Relaxed structures: P3121 GeO2(10-11) on R-3m B(11-20)

2 cells of GeO2(10-11) on 2 of B(11-20), with [1-210] along [1-10-1]; the film is strained by +3.2% and −1.8% in the plane and +0.2% along its normal. The learned potential PET-MAD placed the film on the substrate, for up to three pairs of terminations. DFT then relaxed up to 6 Å on each side of the interface, with the rest of the substrate held and the rest of the film rigid, and the same atoms of each slab alone.

The strained slab of P3121 GeO2(10-11) alone (36 Ge and 72 O atoms), relaxed in r2SCAN+rVV10:
108
Lattice="5.0373 0 0 0.5575 14.0382 0 0 0 33.6" pbc="T T F"
O 3.71 13.28 7.104
O 2.151 5.994 7.331
O 1.516 1.624 7.642
O 5.205 8.302 7.599
O 4.429 3.514 7.831
O 2.857 10.128 7.756
Ge 3.363 11.815 8.082
Ge 3.307 4.879 8.235
Ge 0.891 6.837 8.278
Ge 2.384 0.28 8.354
Ge 4.353 9.496 8.571
Ge 0.828 2.886 8.674
O 4.934 11.173 8.675
O 4.501 5.974 8.885
O 2.03 4.099 9.129
O 2.253 12.825 9.077
O 3.531 0.761 9.607
O 1.689 7.415 9.708
O 0.863 1.963 10.171
O 4.118 8.932 10.222
O 4.507 4.034 11.036
O 2.296 10.963 11.014
Ge 3.562 0.071 11.239
Ge 1.368 7.039 11.379
O 5.044 12.631 11.44
Ge 3.168 9.555 11.561
Ge 0.221 2.574 11.669
O 2.198 5.531 11.664
O 4.752 6.815 11.874
O 2.518 13.79 11.851
Ge 3.876 5.317 12.03
Ge 1.641 12.282 11.964
O 2.029 8.396 12.228
O 4.142 1.375 12.264
O 1.397 2.894 12.92
O 4.194 9.913 12.92
O 4.035 4.692 13.641
O 1.796 11.711 13.641
O 2.065 6.46 14.411
O 4.862 13.479 14.411
Ge 1.195 2.494 14.611
Ge 3.992 9.513 14.611
O 2.039 0.997 14.925
O 4.836 8.016 14.925
Ge 2.982 5.079 14.978
Ge 0.742 12.098 14.978
O 4.579 2.24 15.118
O 2.339 9.259 15.118
Ge 3.698 0.75 15.388
Ge 1.458 7.769 15.388
O 1.882 3.822 15.511
O 4.679 10.841 15.511
O 4.017 5.443 16.331
O 1.777 12.462 16.331
O 3.858 0.222 17.052
O 1.618 7.241 17.052
O 1.887 1.99 17.823
O 4.685 9.009 17.823
Ge 3.815 5.043 18.023
Ge 1.575 12.062 18.023
O 4.659 3.546 18.336
O 2.419 10.565 18.336
Ge 2.804 0.61 18.389
Ge 0.564 7.629 18.389
O 2.162 4.789 18.53
O 4.959 11.808 18.53
Ge 1.281 3.299 18.799
Ge 4.078 10.318 18.799
O 4.502 6.371 18.923
O 2.262 13.39 18.923
O 3.839 0.973 19.743
O 1.599 7.992 19.743
O 1.44 2.771 20.464
O 4.238 9.79 20.464
O 4.507 4.539 21.234
O 2.267 11.558 21.234
Ge 3.695 0.519 21.41
Ge 1.455 7.538 21.41
O 2.382 6.103 21.615
O 5.179 13.122 21.615
Ge 0.478 3.262 21.818
Ge 3.275 10.281 21.818
O 2.087 0.306 22.033
O 4.885 7.325 22.033
Ge 3.962 5.829 22.299
Ge 1.722 12.848 22.299
O 4.411 1.891 22.443
O 2.172 8.911 22.443
O 1.591 3.703 23.046
O 4.388 10.722 23.046
O 4.164 5.129 23.863
O 1.924 12.148 23.863
O 2.341 6.937 24.31
O 5.138 13.956 24.31
Ge 4.164 1.559 24.411
Ge 1.924 8.578 24.411
O 2.506 1.784 24.74
O 5.303 8.804 24.74
Ge 1.627 3.304 24.768
Ge 4.424 10.323 24.768
O 5.06 2.777 25.233
O 2.82 9.796 25.233
Ge 3.38 5.833 25.35
Ge 1.14 12.852 25.35
O 2.226 4.538 25.771
O 5.023 11.557 25.771
O 4.316 6.537 26.504
O 2.076 13.557 26.504
